Relaxed surfaces of WMo2O6 (I4/m)

Miller indices refer to the conventional cell with roughly a = 10.6 Å, c = 9.3 Å. A slab's termination, or an adsorbate's site, needn't be the most stable one. Unless it was free, the lattice is the bulk crystal's, which may come from another functional.

A (211) slab (24 Mo, 72 O and 12 W atoms), relaxed in r2SCAN+U:
108
Lattice="8.8683 0 0 -1.3062 14.1526 0 0 0 28.2491" pbc="T T F"
O 2.369 13.019 7.724
O 2.185 9.065 8.083
Mo 2.515 11.159 8.119
O -0.425 13.46 8.348
O 2.997 4.19 8.403
O 4.283 10.27 8.414
Mo 2.717 0.224 8.639
O 3.847 1.705 8.81
Mo 4.684 5.334 8.782
O 6.5 6.253 8.894
O 0.668 10.986 9.041
O 0.345 6.751 9.292
O 3.534 6.867 9.326
Mo 0.503 8.868 9.283
W 3.672 8.831 9.383
O 6.822 11.254 9.409
O 1.457 1.876 9.554
W -0.633 12.291 9.74
W 2.863 3.081 9.84
O 4.614 4.055 10.286
W 7.617 6.459 10.333
O 1.096 13.417 10.335
O 7.611 8.416 10.359
O 7.679 4.54 10.615
O 2.058 8.575 10.553
O 1.808 4.374 10.744
Mo 1.917 6.491 10.739
O 4.82 8.926 10.828
O 7.417 13.614 10.888
Mo 6.638 10.061 11.224
Mo 1.412 0.801 11.402
O -0.572 11.317 11.517
O 3.108 2.133 11.55
O 6.178 6.421 11.609
O 0.134 6.327 11.79
Mo 6.004 4.256 11.888
O 6.124 2.195 12.212
Mo 0.267 4.277 12.165
O 0.086 2.118 12.408
O 3.185 6.424 12.425
O 5.601 11.443 12.492
Mo 4.914 7.756 12.633
Mo 7.298 12.688 12.777
O 6.434 9.12 13.088
O 0.228 13.747 13.121
Mo 4.318 2.018 13.265
O 4.444 4.141 13.319
O 7.459 3.98 13.424
O 2.945 14.073 13.539
O 7.506 0.136 13.648
W 7.487 2.05 13.637
O 1.708 4.468 13.69
O 4.02 9.313 13.8
W 3.309 5.443 14.074
W 5.513 10.491 14.174
O 4.792 6.65 14.423
O 2.642 1.635 14.601
O 7.119 11.456 14.562
W 1.361 13.873 14.623
O 5.904 1.849 14.724
O 1.371 11.947 14.845
O 4.386 11.786 14.949
Mo 4.531 13.907 14.997
O 8.617 2.17 15.144
O 2.369 6.812 15.142
Mo 1.551 3.232 15.472
Mo 3.875 8.195 15.594
O 3.231 4.499 15.759
O 5.644 9.486 15.815
O -0.113 13.803 15.848
O 2.721 13.737 16.049
Mo -0.32 11.651 16.097
Mo 2.821 11.679 16.379
O -0.193 9.597 16.478
O 2.625 9.524 16.649
O 5.762 13.788 16.703
O 0.556 4.567 16.776
Mo 8.762 0.966 16.87
Mo 2.199 5.889 17.024
O 1.494 2.281 17.354
O 3.922 7.055 17.375
Mo 6.92 9.416 17.508
O 6.996 11.508 17.508
O 1.137 11.392 17.648
O 6.929 7.235 17.701
O 1.236 7.532 17.904
W 1.21 9.477 17.942
O 7.823 2.492 17.997
O 4.211 11.893 17.975
W 5.978 12.873 18.428
W 0.724 3.598 18.521
W 5.287 7.063 18.686
O 7.445 14.002 18.697
O 2.112 4.668 18.836
O 5.172 8.964 18.891
O -0.399 9.164 18.972
Mo -0.447 7.032 19.072
O 4.842 5.354 19.239
O 8.33 4.912 19.31
O 6.364 0.096 19.419
O 2.315 9.69 19.386
Mo 4.149 10.593 19.443
Mo 7.576 1.55 19.726
O 5.829 11.718 19.84
O 0.556 2.411 19.919
Mo 6.473 4.673 20.122
O 6.669 6.771 20.155
O 6.658 2.815 20.744

A (123) slab (32 Mo, 96 O and 16 W atoms), relaxed in r2SCAN+U with the first 55 atoms held:
144
Lattice="8.8683 0 0 2.5207 22.8612 0 0 0 25.0806" pbc="T T F"
O 4.922 6.599 10.552
Mo 2.793 0.622 10.845
Mo 3.632 8.242 10.842
W 4.56 15.848 10.79
O 1.792 2.509 11.04
O 3.622 17.556 11.087
Mo 0.697 5.997 11.231
O 2.728 10.156 11.19
Mo 1.536 13.617 11.229
W 2.38 21.339 11.21
W 6.397 5.722 11.414
Mo 7.241 13.444 11.395
O 6.048 16.904 11.434
Mo 8.08 21.064 11.393
O 5.154 9.505 11.537
O 4.464 1.69 11.584
Mo 3.463 3.578 11.779
W 4.216 11.212 11.834
Mo 5.145 18.819 11.782
O 3.854 20.462 12.073
O 5.278 4.519 12.344
O 7.973 5.046 12.31
O 5.808 12.184 12.294
O 3.077 12.639 12.31
O 9.87 20.399 12.259
O 2.388 5.281 12.407
O 8.909 12.693 12.459
O 4.435 15.284 12.621
O 6.862 19.864 12.628
O 6.388 7.006 12.842
O 11.257 22.455 12.79
O 0.804 7.241 12.94
O 3.499 7.767 12.906
O 8.22 22.508 12.94
O 2.969 0.103 12.956
O 10.296 14.748 12.991
O 7.443 14.686 13.177
W 4.56 1.074 13.416
Mo 5.314 8.709 13.47
Mo 6.153 16.329 13.468
O 3.622 2.782 13.712
O 4.313 10.596 13.666
W 2.38 6.565 13.835
O 5.249 18.243 13.815
Mo 3.218 14.084 13.857
Mo 4.056 21.704 13.854
Mo 8.08 6.289 14.019
W 8.917 13.809 14.04
Mo 9.762 21.531 14.021
O 6.048 2.13 14.06
O 6.984 9.777 14.209
O 7.675 17.592 14.163
Mo 5.145 4.045 14.407
Mo 5.984 11.665 14.405
W 6.737 19.299 14.46
O 2.178 3.711 7.492
O 7.513 20.816 7.539
O 6.016 5.598 7.609
O 7.322 13.583 7.566
O 10.872 21.998 7.642
O 3.224 6.558 7.71
O 3.995 14.002 7.665
O 9.293 6.783 7.833
O 9.961 14.408 7.758
O 1.438 9.418 7.876
O 2.227 16.959 7.986
O 4.911 21.59 8.087
Mo 0.869 0.114 8.252
W 1.913 7.667 8.275
Mo 2.858 15.252 8.27
O 0.237 1.993 8.494
Mo 7.804 5.461 8.626
Mo 9.436 20.751 8.618
Mo 5.612 12.967 8.728
W 8.726 13.447 8.704
Mo 4.616 5.479 8.801
O 2.648 1.372 8.916
O 3.574 8.861 8.911
O 4.466 16.401 8.947
W 6.277 20.656 8.851
W 1.687 3.063 9.011
Mo 2.571 10.609 9.16
Mo 3.356 18.254 9.194
O 10.068 12.28 9.333
O 5.214 19.267 9.549
O 0.605 4.587 9.635
O 7.364 12.289 9.646
O 3.434 4.17 9.729
O 7.888 19.831 9.745
O 2.236 19.974 9.662
O 6.312 4.602 9.867
O 4.28 11.759 9.957
O 1.854 7.323 10.082
O 2.825 14.841 10.148
O 5.676 14.287 10.212
O 8.691 14.532 10.188
O 6.467 21.841 10.243
O 9.549 21.983 10.201
O 3.473 22.56 10.227
O 7.774 6.629 10.298
O 3.891 5.689 14.701
O 0.989 5.583 14.865
O 4.878 13.342 14.967
O 5.621 20.854 15.042
O 7.84 12.604 15.085
O 1.728 13.242 15.135
O 8.472 20.3 15.105
O 2.605 20.612 15.066
O 6.899 4.981 15.211
O 4.482 0.513 15.291
O 3.505 15.502 15.35
O 2.439 7.568 15.461
O 1.404 -0.001 15.6
O 5.505 8.012 15.567
O 9.054 15.215 15.581
O 6.204 15.896 15.607
O 8.194 7.5 15.75
O 7.567 -0.001 15.911
W 7.092 9.028 15.963
Mo 6.179 1.655 16.092
Mo 7.954 16.945 16.068
O 5.176 3.415 16.336
O 5.942 10.808 16.298
O 6.826 18.763 16.311
W 5.107 14.565 16.404
Mo 2.008 14.787 16.41
W 2.564 21.705 16.544
Mo 5.674 22.19 16.516
Mo 4.063 6.678 16.553
Mo 1.021 6.503 16.7
W 6.812 4.544 17.02
Mo 7.374 11.97 16.988
Mo 8.429 19.921 16.992
O 8.128 9.948 17.142
O 6.545 13.738 17.339
O 9.048 18.211 17.324
O 7.256 2.771 17.43
O 8.369 5.302 17.47
O 10.198 20.746 17.499
O 3.749 14.443 17.61
O 7.297 21.17 17.592
O 5.602 5.664 17.721
O 3.965 21.575 17.687
O 2.613 6.212 17.773

A (312) slab (32 Mo, 96 O and 16 W atoms), relaxed in r2SCAN+U:
144
Lattice="8.8683 0 0 1.2145 21.9358 0 0 0 27.2908" pbc="T T F"
O 3.495 0.213 7.688
O 9.149 8.105 7.739
O 3.479 3.389 7.898
O 0.733 0.698 8.274
Mo 2.494 1.7 8.292
Mo 4.949 20.387 8.502
O 7.66 10.151 8.717
O 7.67 13.06 8.769
O 5.01 10.847 8.864
O 4.696 18.31 8.863
W 7.878 8.257 8.991
Mo 1.963 8.423 9.136
O 1.413 3.328 9.168
Mo 6.608 11.619 9.198
W 2.988 4.58 9.276
O 1.835 5.975 9.297
O 3.074 20.306 9.349
O 4.516 5.517 9.4
O 6.595 19.796 9.408
O 7.716 6.287 9.495
O 9.281 20.6 9.752
O 6.08 8.225 9.875
W 1.803 21.703 9.86
Mo 2.953 18.272 9.976
O 2.348 1.001 10.146
O 5.49 13.371 10.1
Mo 7.218 14.587 10.059
O 9.031 15.569 10.203
W 6.094 18.258 10.345
O 9.163 8.217 10.402
O 2.892 16.206 10.497
O 6.227 16.397 10.591
Mo 6.025 6.214 10.674
Mo 4.922 9.759 10.737
O 8.624 1.265 10.767
O 3.209 8.463 10.841
Mo 0.35 6.185 10.935
O 3.059 3.926 11.013
Mo 1.34 2.603 11.06
O 6.497 11.206 11.077
O 1.252 18.012 11.208
O 4.451 18.368 11.356
O 6.105 4.269 11.525
W 1.265 16.094 11.538
O 7.442 18.622 11.646
O 8.956 4.163 11.691
O 4.035 11.531 11.67
Mo 9.16 19.791 11.777
O 1.955 21.128 11.774
W 5.406 12.804 11.898
O 7.104 13.811 11.972
Mo 4.439 16.314 11.994
O 7.55 6.231 12.229
O 4.476 6.355 12.19
O 1.4 14.276 12.23
O 1.778 6.698 12.443
O 4.378 14.239 12.438
Mo 4.353 4.285 12.663
W 3.34 7.781 12.652
O 4.809 9.043 12.739
Mo 8.595 0.747 12.8
O 8.746 16.297 12.839
O 8.117 21.408 12.772
W 7.503 4.414 12.887
O 1.543 1.775 13.009
O 2.68 16.286 13.041
O 4.238 2.237 13.238
O 7.523 2.523 13.296
O 2.387 9.318 13.465
Mo 8.579 14.218 13.488
O 5.66 12.094 13.648
O 5.764 16.596 13.572
Mo 7.51 17.831 13.617
Mo 3.891 10.753 13.671
Mo 2.788 14.37 13.85
O 9.028 19.304 13.829
O 2.645 4.114 14.015
O 5.942 4.408 14.056
O 8.644 4.847 14.323
O 8.685 12.29 14.281
W 2.69 2.24 14.408
Mo 1.59 5.902 14.477
O 3.27 7.195 14.494
O 2.636 12.27 14.479
O 6.587 19.569 14.542
Mo 5.828 2.367 14.62
W 8.053 20.805 14.596
O 6.989 14.343 14.9
O 9.618 21.906 14.856
O 5.7 0.308 15.078
O 2.634 0.395 15.08
O 1.093 14.297 15.096
Mo 6.942 12.284 15.327
W 5.915 15.78 15.345
O 4.203 14.732 15.403
O 0.574 7.456 15.512
Mo 2.247 8.797 15.498
O 1.229 2.43 15.645
O 3.97 9.966 15.6
O 7.37 17.124 15.57
O 4.073 2.369 15.777
W 1.253 12.48 15.779
O 6.917 10.209 15.932
O 1.268 10.557 16.107
O 4.882 17.372 16.225
Mo 0.972 0.427 16.339
O 7.099 2.721 16.301
Mo 8.852 4.011 16.25
O 8.144 20.169 16.444
O 1.552 5.37 16.516
Mo 6.492 18.803 16.52
Mo 4.178 0.407 16.59
O 5.128 12.198 16.771
O 8.471 12.35 16.809
O 2.07 20.278 16.926
W 5.292 10.354 16.953
O 7.839 5.62 17.135
O 2.317 13.007 17.127
Mo 8.426 10.286 17.307
Mo 4.138 14.04 17.325
O 5.842 15.229 17.292
W 0.726 6.88 17.404
O 5.353 20.373 17.37
O 2.111 7.979 17.536
O 2.5 0.253 17.813
O 4.781 8.781 17.845
O 5.67 1.086 17.891
O 8.301 8.245 17.935
O 8.307 0.595 18.004
W 7.154 2.085 18.025
Mo 4.905 16.891 18.089
Mo 9.355 20.487 18.127
O 8.759 3.249 18.164
W 3.528 20.25 18.197
O 6.682 10.248 18.432
O 6.424 17.753 18.472
O 3.734 15.582 18.641
O 3.804 18.491 18.569
Mo 6.413 8.176 18.755
Mo 7.709 4.967 19
O 0.588 5.934 19.003
O 6.601 3.284 19.324
O 2.059 20.495 19.386
O 6.665 6.406 19.596
